NaAgIrF6 (P312)

This crystal was modelled from Ag2IrF6 (P-31m; itself a constructed crystal) by replacing 50% of the Ag by Na in an ordered pattern.

PBEsol: plane-wave DFT (our DFT code), gave the structure
SevenNet-0: machine-learned potential, relaxed for itself
r2SCAN: meta-GGA DFT (our DFT code), relaxed for itself

Computing times, on virtual CPUs of a shared AMD EPYC server
Method | k-points | One run
PBEsol (our DFT code) | 7×7×6 | 54 s on 1 CPU
r2SCAN (our DFT code) | 7×7×6 | 50 s on 1 CPU
TASK (VASP) | 7×7×6 | not given
HSEsol (VASP) | 4×4×4 | not given
SevenNet-0 | n/a | under 1 s on 1 CPU
One run is the wall time to compute the 9-atom cell from scratch, at fixed geometry with those k-points, plus any analysis of its bands, orbitals and charges, which differs between methods.

Bulk NaAgIrF6 was computed with parallel spins. At its relaxed geometry under PBEsol, the lower of two antiparallel starts ends about 15 meV per magnetic atom higher, and no other order was tried.

Property | Method and value
Formation energy (eV/atom) | PBEsol gives −1.651, SevenNet-0 gives −1.689, r2SCAN gives −1.893
Spin moment per atom (μB) | PBEsol gives 0.11, r2SCAN gives 0.11
Volume per atom (Å³) | PBEsol gives 13.97, SevenNet-0 gives 14.66, r2SCAN gives 13.85
Bulk modulus (GPa) | PBEsol gives 48, SevenNet-0 gives 39

It has no band gap in PBEsol, and the states at the Fermi level are mainly Ir d and F p. The hybrid HSE06 in our DFT code has no result, as its electronic state failed the program's own checks. The hybrid HSE06 in the program VASP has no result, as it failed a test of convergence.

At 0 K, PBEsol finds no imaginary vibration at the zone centre, though r2SCAN finds it unstable, with imaginary vibration at the zone centre (down to 435i cm⁻¹).

data_NaAgIrF6
_symmetry_space_group_name_H-M 'P312'
_symmetry_Int_Tables_number 149
_cell_length_a 5.564
_cell_length_b 5.564
_cell_length_c 4.69
_cell_angle_alpha 90
_cell_angle_beta 90
_cell_angle_gamma 120
loop_
_atom_site_label
_atom_site_fract_x
_atom_site_fract_y
_atom_site_fract_z
F1 0.008 0.2945 0.2666
Na1 0.3333 0.6667 0
Ag1 0.6667 0.3333 0
Ir1 0 0 0.5